Relaxed structures: amorphous As22Sb5Se73

A learned potential made each cell by melting and quenching, and DFT then relaxed it at 0 K.

A cell of the glass, with its volume free (As21Sb5Se71), relaxed in r2SCAN+rVV10:
97
Lattice="14.2686 0 0 0 14.2686 0 0 0 14.2686" pbc="T T T"
As 9.271 9.899 0.011
Se 3.294 2.342 0.243
Se 7.928 7.999 0.718
Se 11.524 9.22 0.729
Se 0.711 14.174 0.891
As 7.434 0.424 1.134
As 4.304 4.426 1.144
Se 9.225 3.368 1.207
Sb 4.147 8.564 1.207
As 10.831 1.514 1.394
Se 1.662 7.99 1.548
Se 9.526 13.713 1.588
As 5.816 12.816 1.653
As 1.766 1.76 2.011
Se 14.128 3.24 1.966
As 2.137 12.534 1.996
Se 5.8 2.964 2.629
Se 13.702 6.469 2.722
Se 5.501 6.849 2.713
Se 0.253 11.262 2.714
Se 10.104 6.947 2.752
Se 7.92 3.798 3.133
Se 7.023 11.348 3.165
Se 3.756 10.08 3.386
As 1.497 9.316 3.569
Se 10.239 9.131 3.678
Se 11.716 5.64 3.822
Se 2.773 4.7 4.166
Se 6.162 0.198 4.315
Se 14.048 3.3 4.33
Se 2.352 13.423 4.285
Se 11.916 13.726 4.341
As 3.864 1.024 4.499
Se 4.229 6.505 4.636
Se 10.936 1.59 4.662
As 0.599 5.592 4.667
As 5.617 12.222 4.99
Se 10.295 12.228 5.167
Se 8.976 9.022 5.656
Se 0.919 11.091 6.55
Sb 9.157 1.397 6.671
Se 9.994 3.857 6.682
Se 10.668 7.706 6.727
Se 13.205 9.799 6.717
Se 14.143 0.492 6.82
Se 3.651 0.707 6.889
Se 7.065 11.789 6.898
As 8.164 5.378 7.211
As 11.599 12.24 7.213
Se 5.135 2.5 7.45
Se 4.222 9.857 7.423
As 1.104 2.38 7.766
Se 13.023 3.004 7.812
Se 13.006 5.442 7.771
Se 0.966 5.966 7.945
Se 0.723 12.874 8.069
Se 10.878 0.181 8.376
As 5.256 11.766 8.55
Se 5.572 6.568 8.592
Se 9.505 6.9 8.57
Se 10.251 10.887 8.698
Se 13.339 8.962 8.95
Se 2.986 8.647 8.981
As 6.086 1.089 9.137
Se 6.964 4.522 9.116
Se 8.217 2.103 9.448
As 1.113 10.106 9.602
Sb 9.027 12.965 9.683
Se 1.41 1.613 10.047
Se 6.697 7.94 10.107
Se 1.317 5.988 10.349
Se 6.566 10.816 10.35
Se 3.102 3.226 10.465
Se 5.052 2.124 11.136
Sb 13.215 5.105 11.099
Se 13.892 12.667 11.54
As 11.973 11.15 11.702
Se 3.116 11.265 11.739
Se 0.85 9.084 11.786
Se 3.829 13.538 11.796
Se 5.26 7.972 12.013
Se 9.366 9.113 11.97
Se 10.169 12.752 12.007
As 4.6 5.648 12.122
As 6.107 12.833 12.212
Se 12.601 7.197 12.527
Se 13.069 1.74 12.601
Sb 8.632 6.735 12.802
Se 7.26 0.541 12.992
As 1.015 11.247 12.956
Se 14.253 3.72 13.067
Se 10.828 1.943 13.264
Se 10.991 5.79 13.548
Se 2.839 6.208 13.554
Se 6.078 4.567 13.778
Se 6.126 11.303 14.02
Se 12.364 11.248 14.133

A cell of the glass, with its volume free (As23Sb5Se75), relaxed in r2SCAN+rVV10:
103
Lattice="14.5175 0 0 0 14.5175 0 0 0 14.5175" pbc="T T T"
Se 10.657 4.253 0.343
Se 12.517 8.997 0.266
Se 3.984 2.432 1.013
Se 4.198 12.008 1.026
As 2.532 6.358 1.189
Se 13.741 13.688 1.206
As 6.4 2.215 1.337
As 11.135 2.116 1.374
Se 9.723 7.091 1.489
Se 7.1 4.476 1.806
Se 1.812 8.577 1.756
Se 5.721 13.651 1.839
Se 9.294 9.41 1.913
Se 0.105 11.501 1.985
Se 13.793 6.083 2.149
As 11.541 10.34 2.05
Se 7.868 12.859 2.167
Se 5.653 9.467 3.12
Se 12.571 2.664 3.224
Se 3.707 5.891 3.244
Se 3.747 2.001 3.319
As 11.996 5.083 3.295
Se 2.992 14.298 3.676
Se 6.744 7.541 3.76
Sb 3.309 8.604 3.92
Se 11.896 8.907 3.985
Se 6.745 4.225 4.138
Se 0.741 14.492 4.247
Se 10.308 12.627 4.301
Sb 9.214 3.544 4.406
Sb 1.448 4.24 4.509
Se 7.991 12.14 4.511
Se 2.398 11.06 4.573
As 13.984 9.83 4.809
Se 0.45 6.54 5.26
Se 8.759 1.23 5.508
Se 12.77 5.736 5.547
Se 13.261 12.057 5.49
Se 9.605 7.128 5.852
Se 7.412 7.9 6.035
As 11.079 11.15 6.041
Se 5.15 0.792 6.322
Se 14.303 2.949 6.25
Se 4.617 5.776 6.256
Se 5.548 11.524 6.356
As 1.144 1.002 6.48
Se 3.574 7.855 6.538
Se 3 4.155 6.643
Se 9.704 4.895 6.644
As 3.268 10.861 6.815
Se 7.036 1.993 6.977
Se 13.667 8.988 7.221
Se 11.289 2.073 7.429
Se 8.306 11.754 7.574
Se 2.84 13.02 7.806
As 5.257 13.416 7.843
Se 10.519 12.503 8.012
Se 14.149 14.379 7.993
As 0.378 10.784 8.216
Se 0.636 6.102 8.842
As 9.761 0.999 8.964
As 13.126 1.85 8.998
Sb 12.649 6.59 9.297
Se 5.951 9.532 9.336
As 8.248 10.271 9.519
Se 7.871 6.48 9.646
Se 3.43 1.548 9.689
Se 1.718 9.536 9.834
Se 13.308 11.683 9.879
Se 6.708 3.405 10.039
Se 11.688 10.029 10.142
Se 5.626 1.228 10.384
Se 4.199 6.736 10.382
Se 11.576 0.715 10.533
Se 8.9 2.746 10.554
As 0.675 4.638 10.745
As 2.826 11.456 10.806
Se 8.109 12.281 10.847
Se 12.793 4.552 10.997
As 6.271 7.774 10.991
Se 12.72 8.24 11.3
As 9.316 6.023 11.51
Se 2.164 1.772 11.694
Se 0.975 12.796 11.76
As 3.608 5.489 12.411
Se 1.287 6.25 12.493
Se 9.42 8.258 12.505
Se 3.451 10.12 12.742
Se 7.076 0.121 12.914
Se 2.444 14.284 12.869
As 8.896 11.451 12.967
Se 7.575 5.416 13.103
As 5.048 11.838 13.287
Se 7.36 2.317 13.633
Se 9.028 13.665 13.918
Se 6.926 10.495 13.963
Se 12.492 12.538 14.047
Se 12.703 1.488 14.146
Se 4.429 6.846 14.225
As 14.109 10.686 14.245
Se 14.365 3.125 14.3
Sb 12.949 5.352 14.273
As 8.005 7.492 14.311

A cell of the glass, with its volume free (As21Sb5Se71), relaxed in r2SCAN+rVV10:
97
Lattice="14.2237 0 0 0 14.2237 0 0 0 14.2237" pbc="T T T"
As 5.685 12.278 0.04
Se 0.694 13.704 0.238
Se 12.506 4.608 0.443
Se 9.286 2.671 0.622
Se 3.702 10.994 0.567
Se 7.126 1.832 0.696
Se 11.128 13.503 0.673
As 13.143 12.141 0.796
Se 11.379 8.111 1.089
Se 1.573 2.606 1.324
As 5.548 3.695 1.271
As 10.59 5.788 1.307
Se 6.869 9.104 1.319
Se 7.119 5.428 1.579
Se 13.486 7.782 2.044
Se 5.908 12.297 2.52
Sb 0.682 0.428 2.629
Se 3.821 7.275 2.717
Se 12.788 2.011 2.785
As 6.184 7.291 2.949
Se 8.076 13.121 2.978
Se 4.572 2.774 3.224
As 2.341 3.901 3.165
Se 13.512 12.297 3.154
Se 3.048 13.512 3.458
Se 11.063 5.427 3.62
Se 10.701 10.469 3.688
As 6.922 0.811 3.905
Se 1.543 10.051 3.963
As 11.525 0.45 4.141
Se 8.497 2.636 4.175
As 12.666 7.193 4.214
Se 9.198 8.709 4.374
Se 0.323 5.835 4.759
Se 7.229 9.864 4.854
Se 3.357 8.582 4.977
Se 2.298 12.027 5.016
Se 1.823 2.457 5.079
Se 5.205 5.016 5.49
Se 10.402 11.983 5.473
Se 10.223 1.912 5.591
As 13.68 2.79 5.697
Se 13.108 0.421 5.972
Se 6.718 0.481 6.308
Se 5.463 7.173 6.302
Se 5.414 12.721 6.397
Sb 1.151 7.656 6.573
Se 8.453 5.548 6.807
As 6.826 3.815 7.045
As 11.342 10.359 7.009
Se 13.705 10.819 6.958
As 8.174 10.226 7.089
Se 3.138 9.459 7.602
Se 2.167 0.407 7.689
Se 2.442 5.805 7.839
Se 14.141 2.993 8.106
Se 6.434 11.53 8.125
Se 12.986 6.653 8.401
As 4.162 7.374 8.403
Se 12.304 4.362 8.51
Se 10.28 13.775 8.674
Se 7.569 8.677 8.835
Se 13.805 12.217 8.924
Se 1.865 12.612 8.9
Se 8.743 2.342 8.994
Se 5.599 4.643 9.034
As 9.341 5.531 9.031
Se 10.656 11.45 9.087
As 7.978 0.149 9.214
Se 9.768 7.905 9.158
As 3.09 1.869 9.413
Se 4.766 0.214 9.937
Se 0.185 6.904 10.269
Se 7.3 5.506 10.418
Se 11.127 1.914 11.269
Se 4.623 11.19 11.276
Se 2.101 1.235 11.5
Se 0.277 2.715 11.741
Se 5.593 9.079 11.655
Se 13.142 13.364 11.726
Se 7.674 14.044 11.821
As 5.693 1.179 11.956
Se 12.938 7.387 12.038
Sb 8.985 3.007 12.176
Se 9.91 5.527 12.232
As 12.262 5.073 12.306
Se 8.791 9.685 12.372
Sb 10.674 12.856 12.408
Se 4.607 5.823 12.463
As 2.574 11.155 12.599
Se 1.981 8.887 12.666
Se 11.093 10.294 12.658
As 12.867 1.295 12.903
Se 4.476 0.089 13.801
Sb 4.331 8.21 13.809
Se 8.34 8.016 13.923
Se 3.699 4.324 13.976

A cell of the glass, with its volume free (As23Sb5Se75), relaxed in r2SCAN+rVV10:
103
Lattice="14.5182 0 0 0 14.5182 0 0 0 14.5182" pbc="T T T"
Se 2.365 7.821 0.068
Se 3.603 12.551 0.15
Se 5.357 11.008 0.476
Se 8.769 12.724 0.495
Se 1.658 11.281 0.613
Se 2.34 0.948 0.708
Se 3.635 4.311 0.652
Se 10.461 4.906 0.66
Se 11.647 9.137 0.847
Se 5.621 0.629 1.019
As 10.794 2.539 1.026
Se 14.246 5.075 1.259
Se 6.995 4.054 1.457
As 7.945 0.2 1.613
Se 8.334 8.108 1.715
Se 13.804 8.785 1.769
Sb 5.278 5.934 1.936
Se 14.08 13.898 1.907
As 0.483 1.608 2.07
As 10.611 7.707 2.471
As 8.967 4.814 2.604
Se 6.281 11.603 2.561
Se 11.925 14.374 2.7
Se 3.735 9.111 2.762
Sb 3.686 0.283 2.942
Se 9.926 2.69 3.274
As 10.859 11.256 3.307
Se 2.32 5.948 3.674
Se 2.525 12.611 3.714
Se 1.853 8.225 3.952
Se 1.743 1.717 4.096
Se 9.237 12.839 4.343
Se 10.376 9.148 4.418
Sb 4.493 10.986 4.371
Se 12.785 11.576 4.716
As 12.62 13.962 5
Se 6.865 1.508 5.121
Se 5.203 14.423 5.128
As 4.221 6.035 5.163
Se 13.762 6.798 5.225
Se 7.92 6.249 5.308
Se 4.02 3.645 5.4
As 11.341 5.562 5.576
Se 12.607 3.54 6.038
Se 9.075 4.373 6.014
Se 7.617 10.579 5.959
Se 10.425 14.015 5.99
As 0.13 4.909 6.339
Se 5.969 8.918 6.602
Se 5.947 3.073 6.652
Se 2.908 6.882 7.048
Se 1.448 9.912 7.253
Se 7.191 7.156 7.445
Se 11.266 10.677 7.434
Se 7.005 12.338 7.381
Se 0.286 11.987 7.526
Se 10.989 6.598 7.73
As 13.117 7.671 8.055
Se 0.4 1.081 8.248
Se 8.541 1.748 8.412
As 4.23 5.52 8.505
Se 14.318 5.624 8.663
Se 2.514 0.204 8.828
Se 13.018 11.522 8.929
Se 9.664 10.185 9.047
Se 2.485 4.004 9.068
Se 11.543 0.408 9.158
Sb 10.864 2.926 9.161
As 8.702 12.397 9.181
Se 5.662 14.408 9.327
Se 4.198 10.934 9.414
As 3.988 2.008 9.521
As 1.983 10.154 9.6
As 13.668 0.531 10.246
Se 4.403 7.136 10.311
Se 6.403 3.735 10.481
Se 2.212 7.876 10.504
Se 12.718 8.252 10.453
As 7.89 1.781 10.702
Se 13.657 2.933 10.729
Se 9.275 6.988 10.96
Se 7.408 11.683 11.082
Se 11.519 6.48 11.435
As 5.782 13.479 11.536
Se 9.823 2.995 11.555
Se 3.969 11.861 11.631
Se 3.708 1.667 11.912
Se 14.455 12.369 12.131
Se 10.716 11.526 12.299
Se 1.312 5.085 12.357
Se 5.225 3.431 12.498
Se 8.639 8.531 12.595
Se 12.832 3.406 12.892
As 9.65 13.625 12.909
Se 1 10.458 13.034
As 3.365 5.951 13.377
Se 11.842 14.508 13.523
As 12.59 12.227 13.659
As 0.462 3.597 14.036
As 7.992 6.838 14.173
Sb 14.386 7.206 14.258
Se 8.759 1.7 14.399
Se 5.694 7.577 14.43

A cell of the glass, with its volume free (As21Sb5Se71), relaxed in r2SCAN+rVV10:
97
Lattice="14.2909 0 0 0 14.2909 0 0 0 14.2909" pbc="T T T"
As 4.965 0.983 0.064
Sb 10.637 8.593 0.06
As 4.083 7.444 0.329
Se 8.083 10.496 0.438
Se 0.559 13.626 0.613
Se 6.59 13.631 0.827
Se 7.714 2.642 0.976
Se 6.378 7.42 1.043
Se 4.452 10.493 1.446
Se 11.557 11.446 1.394
As 9.315 12.374 1.454
Se 0.498 9.386 1.895
Se 3.692 1.18 2.189
Se 10.967 3.592 2.163
As 6.494 9.562 2.161
As 13.357 4.026 2.256
As 6.054 3.828 2.386
Se 10.535 8.086 2.59
As 12.14 0.498 2.836
Se 14.192 1.884 2.831
Se 14.149 7.623 3.317
Se 11.092 10.305 3.395
Se 0.244 11.23 3.4
Se 5.556 1.736 3.515
Se 7.918 4.635 3.705
As 2.115 7.047 3.846
Se 2.257 12.337 3.809
Se 10.694 2.089 3.923
Se 1.817 4.715 4.373
Se 7.023 12.143 4.418
Se 12.53 13.354 4.724
Se 8.424 13.93 4.893
Se 5.63 7.653 4.993
Se 4.049 4.644 5.208
As 8.235 10.242 5.312
Se 13.212 5.741 5.843
Se 7.114 4.808 5.902
As 3.107 11.561 5.969
Se 4.379 13.708 5.987
Se 2.141 7.78 6.158
Se 6.038 9.641 6.222
Se 11.732 0.356 6.606
As 8.303 2.825 6.607
As 4.167 6.671 6.671
Se 10.477 3.889 6.828
Se 11.552 7.061 6.818
Se 2.87 0.811 7.139
Se 1.118 12.149 7.149
Se 9.339 11.289 7.177
As 8.753 13.651 7.275
Se 0.025 2.581 7.574
Se 12.643 9.016 7.561
As 0.273 4.968 7.82
Se 12.013 13.033 8.286
Se 6.513 13.748 8.289
Se 7.446 6.94 8.665
Se 7.718 3.121 8.905
As 10.036 4.045 9.21
Se 4.208 11.472 9.214
Se 4.208 9.074 9.257
Sb 6.845 9.408 9.259
Se 3.141 0.154 9.368
As 1.906 12.261 9.42
Se 12.945 5.177 9.544
Se 13.703 13.949 9.638
Se 10.807 1.872 9.837
As 13.017 8.368 9.875
Se 1.174 8.767 9.852
Sb 13.368 2.382 10.007
Se 7.485 14.055 10.435
Se 3.173 4.258 10.5
Se 10.409 7.603 10.736
Se 12.852 10.661 10.778
As 8.143 6.64 10.946
Se 7.576 11.946 11.376
Se 10.668 11.021 11.691
Se 6.002 2.922 11.839
As 5.09 5.179 11.786
Se 7.265 8.689 11.783
Se 1.473 4.229 12.089
As 11.27 5.956 12.349
Se 4.19 8.28 12.3
Sb 1.575 8.346 12.391
Se 11.406 13.153 12.576
As 0.567 0.844 12.996
Se 3.786 13.648 13.024
Se 7.932 3.447 13.08
Se 2.186 10.779 13.073
Se 12.676 1.873 13.523
Se 12.868 7.347 13.498
Se 0.066 11.803 13.518
Sb 5.607 11.813 13.56
Se 2.038 2.606 13.747
Se 9.506 13.803 13.763
Se 13.162 4.078 14.047
Se 4.301 5.077 14.024
Se 9.518 6.251 14.036

A cell of the glass, with its volume free (As23Sb5Se75), relaxed in r2SCAN+rVV10:
103
Lattice="14.4568 0 0 0 14.4568 0 0 0 14.4568" pbc="T T T"
Sb 3.646 13.905 0.229
Se 8.515 7.387 0.412
Se 13.291 3.52 0.57
Se 0.848 10.11 0.744
Se 6.006 11.012 0.842
As 0.213 5.6 0.856
Se 10.734 7.9 1.028
Se 11.053 11.733 0.988
As 11.327 4.602 1.368
Se 4.438 9.424 1.5
Se 1.368 13.896 1.676
Se 2.691 11.113 1.783
Se 4.78 4.872 1.869
Se 6.951 0.47 1.976
Se 8.439 13.035 2.2
Se 2.378 7.397 2.601
Sb 13.464 10.491 2.615
Se 10.103 2.981 2.698
Se 1.517 3.66 2.679
Sb 7.247 7.669 2.696
Se 5.235 2.826 2.886
Se 13.24 8.003 3.402
Se 2.656 0.267 3.48
Se 8.444 9.844 3.484
Se 4.627 13.556 3.464
As 3.235 5.44 3.665
Se 14.248 4.405 4.106
Se 9.016 6.366 4.153
Se 0.527 11.489 4.382
Se 6.894 3.349 4.503
As 0.921 8.151 4.483
Se 11.002 3.126 4.868
As 11.468 0.75 4.991
As 9.679 8.516 5.053
Se 13.883 0.52 5.151
Se 4.524 10.09 5.241
Se 11.138 11.803 5.155
Se 7.934 13.462 5.263
Se 5.083 6.41 5.426
Se 0.792 5.964 5.571
As 5.72 2.21 6.253
Se 3.849 8.116 6.338
Se 2.405 1.546 6.427
As 0.117 2.367 6.602
Sb 13.365 11.727 6.555
Se 3.724 3.526 6.781
Se 7.998 8.002 6.756
As 6.134 13.528 6.814
Se 13.51 9.088 6.924
As 9.727 12.745 6.957
As 5.816 11.02 7.08
Se 10.801 0.444 7.284
Se 10.187 5.42 7.585
Se 7.438 2.817 7.792
As 2.586 12.18 7.991
Se 11.789 3.707 8.098
Se 7.828 9.935 8.065
Se 1.091 4.601 8.54
Se 13.898 1.382 8.759
As 0.521 9.053 8.845
Se 11.557 11.419 8.846
Se 4.337 10.802 8.942
Se 7.405 13.588 8.861
As 13.298 5.269 9.229
Se 2.87 14.235 9.222
As 6.515 1.361 9.53
As 11.488 7.937 9.52
Se 0.871 11.37 9.487
Se 7.257 6.3 9.654
As 9.28 4.953 9.758
As 0.889 2.779 10.138
Se 9.85 9.644 10.222
As 12.435 13.084 10.308
Se 3.791 5.818 10.38
As 5.814 4.573 10.603
Se 13.423 8.763 10.735
Se 10.879 6.247 11.146
As 4.305 13.679 11.083
Se 10.293 13.881 11.106
Se 13.616 4.07 11.291
Se 7.841 1.814 11.36
Sb 4.637 8.046 11.471
As 11.045 1.653 11.658
Se 8.353 8.471 11.735
Se 4.196 1.576 11.923
Se 13.412 1.05 12.223
As 1.075 6.634 12.155
Se 13.2 11.769 12.242
Se 2.337 8.762 12.386
Se 8.237 10.703 12.575
Se 2.853 12.531 12.578
Se 6.355 4.765 12.943
Se 5.967 11.09 12.907
Se 2.605 1.574 13.625
Se 13.682 7.135 13.593
Se 5.407 6.824 13.68
Se 13.1 13.696 13.662
Se 2.011 5.119 13.811
Se 10.159 1.683 13.909
Se 9.737 3.999 14.076
Se 6.429 0.584 14.227
Se 11.365 9.783 14.186
Se 9.248 12.989 14.43
